Relaxed structures from a DFT study of Mo((CH3)3CN)2(HN(CH3)2)(N(CH3)2)(NH2) adsorbed on Mo/N-terminated β-Mo2N(001)

They can include metastable forms and reference structures, such as a clean host or a free molecule. Learned potentials proposed many of the starting structures, and made any amorphous part.

A slab (C12H33Mo109N59), relaxed in rev-vdW-DF2 with the first 108 atoms held:
213
Lattice="12.7318 0 0 0 12.7318 0 0 0 30" pbc="T T F"
Mo 2.132 0 6
Mo 6.376 0 6
Mo 10.62 0 6
Mo 2.132 4.244 6
Mo 6.376 4.244 6
Mo 10.62 4.244 6
Mo 2.132 8.488 6
Mo 6.376 8.488 6
Mo 10.62 8.488 6
N 0.01 0 6.094
N 4.254 0 6.094
N 8.498 0 6.094
N 0.01 4.244 6.094
N 4.254 4.244 6.094
N 8.498 4.244 6.094
N 0.01 8.488 6.094
N 4.254 8.488 6.094
N 8.498 8.488 6.094
Mo 0.01 2.122 6.189
Mo 4.254 2.122 6.189
Mo 8.498 2.122 6.189
Mo 0.01 6.366 6.189
Mo 4.254 6.366 6.189
Mo 8.498 6.366 6.189
Mo 0.01 10.61 6.189
Mo 4.254 10.61 6.189
Mo 8.498 10.61 6.189
Mo 2.132 2.122 7.997
Mo 6.376 2.122 7.997
Mo 10.62 2.122 7.997
Mo 2.132 6.366 7.997
Mo 6.376 6.366 7.997
Mo 10.62 6.366 7.997
Mo 2.132 10.61 7.997
Mo 6.376 10.61 7.997
Mo 10.62 10.61 7.997
N 2.132 0 8.091
N 6.376 0 8.091
N 10.62 0 8.091
N 2.132 4.244 8.091
N 6.376 4.244 8.091
N 10.62 4.244 8.091
N 2.132 8.488 8.091
N 6.376 8.488 8.091
N 10.62 8.488 8.091
Mo 0.01 0 8.185
Mo 4.254 0 8.185
Mo 8.498 0 8.185
Mo 0.01 4.244 8.185
Mo 4.254 4.244 8.185
Mo 8.498 4.244 8.185
Mo 0.01 8.488 8.185
Mo 4.254 8.488 8.185
Mo 8.498 8.488 8.185
Mo 0.01 2.122 9.993
Mo 4.254 2.122 9.993
Mo 8.498 2.122 9.993
Mo 0.01 6.366 9.993
Mo 4.254 6.366 9.993
Mo 8.498 6.366 9.993
Mo 0.01 10.61 9.993
Mo 4.254 10.61 9.993
Mo 8.498 10.61 9.993
N 2.132 2.122 10.088
N 6.376 2.122 10.088
N 10.62 2.122 10.088
N 2.132 6.366 10.088
N 6.376 6.366 10.088
N 10.62 6.366 10.088
N 2.132 10.61 10.088
N 6.376 10.61 10.088
N 10.62 10.61 10.088
Mo 2.132 0 10.182
Mo 6.376 0 10.182
Mo 10.62 0 10.182
Mo 2.132 4.244 10.182
Mo 6.376 4.244 10.182
Mo 10.62 4.244 10.182
Mo 2.132 8.488 10.182
Mo 6.376 8.488 10.182
Mo 10.62 8.488 10.182
Mo 0.01 0 11.99
Mo 4.254 0 11.99
Mo 8.498 0 11.99
Mo 0.01 4.244 11.99
Mo 4.254 4.244 11.99
Mo 8.498 4.244 11.99
Mo 0.01 8.488 11.99
Mo 4.254 8.488 11.99
Mo 8.498 8.488 11.99
N 0.01 2.122 12.084
N 4.254 2.122 12.084
N 8.498 2.122 12.084
N 0.01 6.366 12.084
N 4.254 6.366 12.084
N 8.498 6.366 12.084
N 0.01 10.61 12.084
N 4.254 10.61 12.084
N 8.498 10.61 12.084
Mo 2.132 2.122 12.178
Mo 6.376 2.122 12.178
Mo 10.62 2.122 12.178
Mo 2.132 6.366 12.178
Mo 6.376 6.366 12.178
Mo 10.62 6.366 12.178
Mo 2.132 10.61 12.178
Mo 6.376 10.61 12.178
Mo 10.62 10.61 12.178
N 0.015 0.002 14.05
N 0.012 4.247 14.039
N 0.012 8.49 14.029
N 4.249 8.493 14.038
N 4.259 12.728 14.045
N 8.5 12.727 14.045
Mo 2.122 0.022 14.094
Mo 10.636 0.006 14.091
Mo 2.137 4.23 14.148
N 4.254 4.245 14.059
Mo 6.376 4.242 14.143
N 8.498 4.246 14.055
Mo 10.615 4.24 14.138
Mo 2.114 8.485 14.087
N 8.502 8.495 14.058
Mo 6.359 8.492 14.159
Mo 10.658 8.489 14.165
Mo 0.019 10.619 14.248
Mo 6.38 12.72 14.154
Mo 0.014 2.129 14.252
Mo 4.236 2.122 14.258
Mo 8.514 2.122 14.254
Mo 0.005 6.369 14.253
Mo 4.234 6.372 14.263
Mo 8.513 6.369 14.257
Mo 4.294 10.608 14.251
Mo 8.457 10.607 14.251
Mo 2.142 6.356 15.948
Mo 4.3 0.008 16.039
Mo 8.442 0.02 16.042
Mo 2.134 2.121 15.973
Mo 6.375 2.129 15.96
Mo 10.607 2.118 15.956
Mo 0.007 4.267 16.02
Mo 6.383 6.346 15.969
Mo 10.595 6.348 15.965
Mo 8.472 8.463 16.049
Mo 6.402 10.611 15.956
Mo 8.499 4.243 16.053
Mo 4.249 4.254 16.053
Mo 4.296 8.487 16.062
Mo 12.696 8.566 16.137
Mo 10.653 10.615 16.11
N 2.186 0.043 16.207
N 10.576 0.032 16.187
N 2.145 8.416 16.185
Mo 2.094 10.59 16.151
Mo 0.021 12.655 16.196
N 2.128 4.25 16.312
N 6.374 4.236 16.299
N 10.619 4.241 16.304
N 10.571 8.435 16.276
N 6.39 8.477 16.329
N 6.372 12.728 16.355
H 4.631 9.397 18.007
H 1.357 2.427 18.079
Mo 0.095 10.721 18.08
H 11.644 2.411 18.226
N 2.029 10.499 18.173
N 0.007 12.677 18.204
N 0.032 8.544 18.282
N 10.592 10.587 18.309
H 3.366 8.136 18.483
H 4.382 11.745 18.548
H 10.364 12.685 18.51
H 0.907 8.131 18.615
H 10.258 8.479 18.552
H 2.345 1.032 18.701
H 8.849 11.741 18.708
H 12.002 8.061 18.761
C 3.938 9.022 18.803
H 8.83 9.499 18.776
C 1.529 1.729 18.933
C 9.944 11.765 18.914
C 9.928 9.441 18.951
C 0.214 0.976 19.226
C 11.8 2.005 19.248
C 3.016 10.186 19.214
C 3.891 11.422 19.486
H 10.857 1.577 19.61
H 4.594 8.71 19.631
H 1.832 2.366 19.78
H 12.061 2.859 19.895
H 3.294 12.258 19.872
H 10.105 9.471 20.041
H 10.07 11.756 20.015
H 4.685 11.19 20.215
H 1.813 8.795 20.41
C 2.307 9.771 20.518
C 0.315 0.332 20.62
H 1.242 12.483 20.709
H 1.542 10.512 20.791
H 12.191 12.393 20.795
H 3.03 9.697 21.345
H 0.323 1.103 21.408
H 12.54 7.905 21.458
H 10.779 7.921 21.699
N 11.725 9.774 21.971
C 11.733 8.32 22.078
H 12.65 10.139 22.208
H 9.717 10.11 22.474
C 10.721 10.392 22.828
H 10.803 11.487 22.771
H 11.86 7.949 23.117
H 10.797 10.089 23.895

A slab (C12H33Mo109N59), relaxed in rev-vdW-DF2 with the first 108 atoms held:
213
Lattice="12.7318 0 0 0 12.7318 0 0 0 30" pbc="T T F"
Mo 2.132 0 6
Mo 6.376 0 6
Mo 10.62 0 6
Mo 2.132 4.244 6
Mo 6.376 4.244 6
Mo 10.62 4.244 6
Mo 2.132 8.488 6
Mo 6.376 8.488 6
Mo 10.62 8.488 6
N 0.01 0 6.094
N 4.254 0 6.094
N 8.498 0 6.094
N 0.01 4.244 6.094
N 4.254 4.244 6.094
N 8.498 4.244 6.094
N 0.01 8.488 6.094
N 4.254 8.488 6.094
N 8.498 8.488 6.094
Mo 0.01 2.122 6.189
Mo 4.254 2.122 6.189
Mo 8.498 2.122 6.189
Mo 0.01 6.366 6.189
Mo 4.254 6.366 6.189
Mo 8.498 6.366 6.189
Mo 0.01 10.61 6.189
Mo 4.254 10.61 6.189
Mo 8.498 10.61 6.189
Mo 2.132 2.122 7.997
Mo 6.376 2.122 7.997
Mo 10.62 2.122 7.997
Mo 2.132 6.366 7.997
Mo 6.376 6.366 7.997
Mo 10.62 6.366 7.997
Mo 2.132 10.61 7.997
Mo 6.376 10.61 7.997
Mo 10.62 10.61 7.997
N 2.132 0 8.091
N 6.376 0 8.091
N 10.62 0 8.091
N 2.132 4.244 8.091
N 6.376 4.244 8.091
N 10.62 4.244 8.091
N 2.132 8.488 8.091
N 6.376 8.488 8.091
N 10.62 8.488 8.091
Mo 0.01 0 8.185
Mo 4.254 0 8.185
Mo 8.498 0 8.185
Mo 0.01 4.244 8.185
Mo 4.254 4.244 8.185
Mo 8.498 4.244 8.185
Mo 0.01 8.488 8.185
Mo 4.254 8.488 8.185
Mo 8.498 8.488 8.185
Mo 0.01 2.122 9.993
Mo 4.254 2.122 9.993
Mo 8.498 2.122 9.993
Mo 0.01 6.366 9.993
Mo 4.254 6.366 9.993
Mo 8.498 6.366 9.993
Mo 0.01 10.61 9.993
Mo 4.254 10.61 9.993
Mo 8.498 10.61 9.993
N 2.132 2.122 10.088
N 6.376 2.122 10.088
N 10.62 2.122 10.088
N 2.132 6.366 10.088
N 6.376 6.366 10.088
N 10.62 6.366 10.088
N 2.132 10.61 10.088
N 6.376 10.61 10.088
N 10.62 10.61 10.088
Mo 2.132 0 10.182
Mo 6.376 0 10.182
Mo 10.62 0 10.182
Mo 2.132 4.244 10.182
Mo 6.376 4.244 10.182
Mo 10.62 4.244 10.182
Mo 2.132 8.488 10.182
Mo 6.376 8.488 10.182
Mo 10.62 8.488 10.182
Mo 0.01 0 11.99
Mo 4.254 0 11.99
Mo 8.498 0 11.99
Mo 0.01 4.244 11.99
Mo 4.254 4.244 11.99
Mo 8.498 4.244 11.99
Mo 0.01 8.488 11.99
Mo 4.254 8.488 11.99
Mo 8.498 8.488 11.99
N 0.01 2.122 12.084
N 4.254 2.122 12.084
N 8.498 2.122 12.084
N 0.01 6.366 12.084
N 4.254 6.366 12.084
N 8.498 6.366 12.084
N 0.01 10.61 12.084
N 4.254 10.61 12.084
N 8.498 10.61 12.084
Mo 2.132 2.122 12.178
Mo 6.376 2.122 12.178
Mo 10.62 2.122 12.178
Mo 2.132 6.366 12.178
Mo 6.376 6.366 12.178
Mo 10.62 6.366 12.178
Mo 2.132 10.61 12.178
Mo 6.376 10.61 12.178
Mo 10.62 10.61 12.178
N 4.253 0.002 14.042
N 4.25 4.244 14.033
N 0.012 4.251 14.045
N 0.01 8.484 14.037
N 8.501 8.485 14.044
N 0.01 0.001 14.06
Mo 2.128 0.002 14.15
N 8.495 -0.001 14.056
Mo 10.621 -0.001 14.141
Mo 2.157 4.229 14.101
N 8.489 4.247 14.054
Mo 2.143 8.499 14.062
N 4.25 8.489 14.053
Mo 6.364 8.494 14.12
Mo 6.381 12.728 14.149
Mo 6.341 4.245 14.154
Mo 10.624 4.25 14.151
Mo 4.246 6.375 14.249
Mo 8.537 6.362 14.249
Mo 12.699 6.365 14.248
Mo 10.635 8.481 14.154
Mo 0.03 2.123 14.26
Mo 4.251 2.12 14.258
Mo 8.478 2.122 14.255
Mo 0.029 10.606 14.262
Mo 4.25 10.612 14.255
Mo 8.493 10.61 14.254
Mo 4.246 0.012 16.023
Mo 2.113 2.118 15.963
Mo 6.388 2.116 15.966
Mo 10.613 2.106 15.964
Mo 8.548 4.211 16.048
Mo 12.698 4.23 16.043
Mo 10.579 6.358 15.953
Mo 8.554 8.505 16.036
Mo 2.124 10.611 15.954
Mo 6.363 10.608 15.973
Mo 10.612 10.623 15.964
Mo 8.512 0.004 16.052
Mo 4.282 4.319 16.149
Mo 2.153 6.368 16.126
Mo 6.338 6.367 16.089
Mo 12.7 8.484 16.057
Mo 0.029 12.727 16.056
N 2.104 4.184 16.199
Mo 4.279 8.405 16.207
N 2.101 8.548 16.169
N 6.438 8.512 16.216
N 2.14 0.001 16.328
N 6.382 0.01 16.301
N 6.43 4.206 16.26
N 10.62 4.236 16.343
N 10.615 8.489 16.336
N 10.633 12.73 16.299
H 5.505 10.924 17.99
Mo 4.114 6.436 18.075
H 12.356 7.683 18.066
H 12.394 5.301 18.185
N 2.176 6.369 18.166
N 6.29 6.408 18.245
N 4.351 8.39 18.195
N 4.297 4.203 18.319
H 2.202 3.944 18.508
H 6.409 3.882 18.541
H 6.739 9.685 18.549
H 6.713 7.281 18.57
H 1.06 8.694 18.608
H 3.134 10.745 18.562
H 6.798 5.643 18.694
H 3.169 2.457 18.77
C 5.848 10.268 18.83
H 5.395 2.47 18.855
C 3.125 3.555 18.938
C 0.368 7.885 18.877
C 5.454 3.573 18.976
C 0.108 5.42 19.196
C 1.126 6.573 19.173
C 4.671 9.361 19.242
H 0.554 4.47 19.516
C 3.442 10.251 19.503
H 6.135 10.956 19.641
H 12.493 8.213 19.736
H 12.003 5.654 19.874
H 2.594 9.661 19.877
H 3.12 3.722 20.032
H 5.444 3.801 20.056
H 3.673 11.038 20.239
H 6.033 8.124 20.435
C 5.073 8.649 20.549
C 1.764 6.682 20.57
H 2.347 7.609 20.651
H 2.433 5.826 20.751
H 4.314 7.908 20.833
H 0.991 6.697 21.354
H 5.177 9.375 21.37
H 6.809 6.174 21.642
H 6.802 4.41 21.866
N 4.923 5.329 22.032
C 6.368 5.356 22.228
H 4.531 6.245 22.26
H 4.586 3.308 22.482
H 3.179 4.371 22.713
C 4.269 4.303 22.835
H 6.671 5.477 23.289
H 4.507 4.365 23.918

A slab (C12H33Mo109N59), relaxed in rev-vdW-DF2 with the first 108 atoms held:
213
Lattice="12.7318 0 0 0 12.7318 0 0 0 30" pbc="T T F"
Mo 2.132 0 6
Mo 6.376 0 6
Mo 10.62 0 6
Mo 2.132 4.244 6
Mo 6.376 4.244 6
Mo 10.62 4.244 6
Mo 2.132 8.488 6
Mo 6.376 8.488 6
Mo 10.62 8.488 6
N 0.01 0 6.094
N 4.254 0 6.094
N 8.498 0 6.094
N 0.01 4.244 6.094
N 4.254 4.244 6.094
N 8.498 4.244 6.094
N 0.01 8.488 6.094
N 4.254 8.488 6.094
N 8.498 8.488 6.094
Mo 0.01 2.122 6.189
Mo 4.254 2.122 6.189
Mo 8.498 2.122 6.189
Mo 0.01 6.366 6.189
Mo 4.254 6.366 6.189
Mo 8.498 6.366 6.189
Mo 0.01 10.61 6.189
Mo 4.254 10.61 6.189
Mo 8.498 10.61 6.189
Mo 2.132 2.122 7.997
Mo 6.376 2.122 7.997
Mo 10.62 2.122 7.997
Mo 2.132 6.366 7.997
Mo 6.376 6.366 7.997
Mo 10.62 6.366 7.997
Mo 2.132 10.61 7.997
Mo 6.376 10.61 7.997
Mo 10.62 10.61 7.997
N 2.132 0 8.091
N 6.376 0 8.091
N 10.62 0 8.091
N 2.132 4.244 8.091
N 6.376 4.244 8.091
N 10.62 4.244 8.091
N 2.132 8.488 8.091
N 6.376 8.488 8.091
N 10.62 8.488 8.091
Mo 0.01 0 8.185
Mo 4.254 0 8.185
Mo 8.498 0 8.185
Mo 0.01 4.244 8.185
Mo 4.254 4.244 8.185
Mo 8.498 4.244 8.185
Mo 0.01 8.488 8.185
Mo 4.254 8.488 8.185
Mo 8.498 8.488 8.185
Mo 0.01 2.122 9.993
Mo 4.254 2.122 9.993
Mo 8.498 2.122 9.993
Mo 0.01 6.366 9.993
Mo 4.254 6.366 9.993
Mo 8.498 6.366 9.993
Mo 0.01 10.61 9.993
Mo 4.254 10.61 9.993
Mo 8.498 10.61 9.993
N 2.132 2.122 10.088
N 6.376 2.122 10.088
N 10.62 2.122 10.088
N 2.132 6.366 10.088
N 6.376 6.366 10.088
N 10.62 6.366 10.088
N 2.132 10.61 10.088
N 6.376 10.61 10.088
N 10.62 10.61 10.088
Mo 2.132 0 10.182
Mo 6.376 0 10.182
Mo 10.62 0 10.182
Mo 2.132 4.244 10.182
Mo 6.376 4.244 10.182
Mo 10.62 4.244 10.182
Mo 2.132 8.488 10.182
Mo 6.376 8.488 10.182
Mo 10.62 8.488 10.182
Mo 0.01 0 11.99
Mo 4.254 0 11.99
Mo 8.498 0 11.99
Mo 0.01 4.244 11.99
Mo 4.254 4.244 11.99
Mo 8.498 4.244 11.99
Mo 0.01 8.488 11.99
Mo 4.254 8.488 11.99
Mo 8.498 8.488 11.99
N 0.01 2.122 12.084
N 4.254 2.122 12.084
N 8.498 2.122 12.084
N 0.01 6.366 12.084
N 4.254 6.366 12.084
N 8.498 6.366 12.084
N 0.01 10.61 12.084
N 4.254 10.61 12.084
N 8.498 10.61 12.084
Mo 2.132 2.122 12.178
Mo 6.376 2.122 12.178
Mo 10.62 2.122 12.178
Mo 2.132 6.366 12.178
Mo 6.376 6.366 12.178
Mo 10.62 6.366 12.178
Mo 2.132 10.61 12.178
Mo 6.376 10.61 12.178
Mo 10.62 10.61 12.178
N 0.013 4.244 14.014
N 8.501 8.494 14.043
N 8.501 12.725 14.043
Mo 2.108 0.004 14.143
Mo 10.641 0.012 14.092
Mo 2.143 4.244 14.136
N 4.255 4.244 14.057
Mo 6.377 4.246 14.14
N 8.497 4.244 14.058
Mo 10.608 4.243 14.127
N 0.009 8.488 14.068
Mo 2.106 8.487 14.149
N 4.254 8.493 14.051
Mo 10.638 8.481 14.1
N 0.01 12.73 14.05
N 4.254 12.727 14.051
Mo 6.383 8.498 14.152
Mo 4.297 10.608 14.247
Mo 8.442 10.609 14.248
Mo 6.384 12.723 14.152
Mo 0.012 2.12 14.251
Mo 4.245 2.119 14.253
Mo 8.518 2.118 14.258
Mo 0.011 6.368 14.257
Mo 4.238 6.367 14.254
Mo 8.51 6.369 14.258
Mo 0.009 10.608 14.255
Mo 10.62 2.115 15.947
Mo 10.64 6.374 15.948
Mo 4.303 0.022 16.044
Mo 8.436 0.012 16.044
Mo 2.145 2.113 15.961
Mo 6.374 2.135 15.961
Mo 0.013 4.228 15.982
Mo 2.149 6.37 15.96
Mo 6.375 6.354 15.962
Mo 4.294 8.459 16.046
Mo 8.434 8.471 16.042
Mo 6.356 10.609 15.968
Mo 4.257 4.241 16.054
Mo 8.485 4.239 16.052
Mo 2.087 10.61 16.085
Mo 10.65 10.618 16.093
N 10.577 0.035 16.185
N 10.57 8.467 16.189
Mo 0.017 8.612 16.234
Mo 0.025 12.62 16.207
N 2.187 0.028 16.257
N 2.128 4.244 16.296
N 6.371 4.244 16.305
N 10.614 4.242 16.264
N 2.178 8.454 16.267
N 6.367 0.002 16.352
N 6.362 8.486 16.35
H 12.142 6.058 17.532
H 11.948 2.473 17.79
H 1.589 2.272 18.082
H 1.727 6.498 18.206
N 2.082 10.59 18.213
Mo 12.671 10.63 18.163
N 12.721 12.617 18.244
N 12.657 8.596 18.293
N 10.45 10.633 18.296
H 8.677 9.459 18.424
C 11.732 6.301 18.545
H 10.68 6.642 18.495
H 10.233 8.548 18.543
H 8.7 11.841 18.45
H 10.275 12.724 18.517
H 2.527 9.732 18.55
H 2.563 11.396 18.621
C 11.805 2.132 18.842
C 9.724 9.472 18.819
C 9.758 11.815 18.82
H 2.315 0.915 19.021
C 1.519 1.671 19.019
H 10.772 1.789 18.998
C 0.117 1.042 19.148
H 11.739 5.369 19.13
C 12.666 7.372 19.138
C 1.36 6.796 19.21
H 11.962 3.015 19.484
H 2.072 7.537 19.604
H 1.71 2.392 19.831
H 1.402 5.893 19.841
H 9.627 9.521 19.923
H 9.691 11.786 19.927
H 0.113 9.439 20.298
C 12.646 0.678 20.622
C 12.183 7.508 20.613
H 2.343 10.09 20.622
H 11.252 8.085 20.69
N 0.244 10.369 20.702
H 11.67 0.199 20.76
H 0.704 0.004 20.965
H 11.974 6.5 21.002
H 12.674 1.588 21.241
H 0.212 7.929 21.287
C 1.565 10.351 21.347
H 10.943 10.586 21.254
C 11.931 10.535 21.724
H 1.801 11.339 21.766
H 1.598 9.62 22.18
H 12.1 11.463 22.283
H 11.939 9.699 22.45
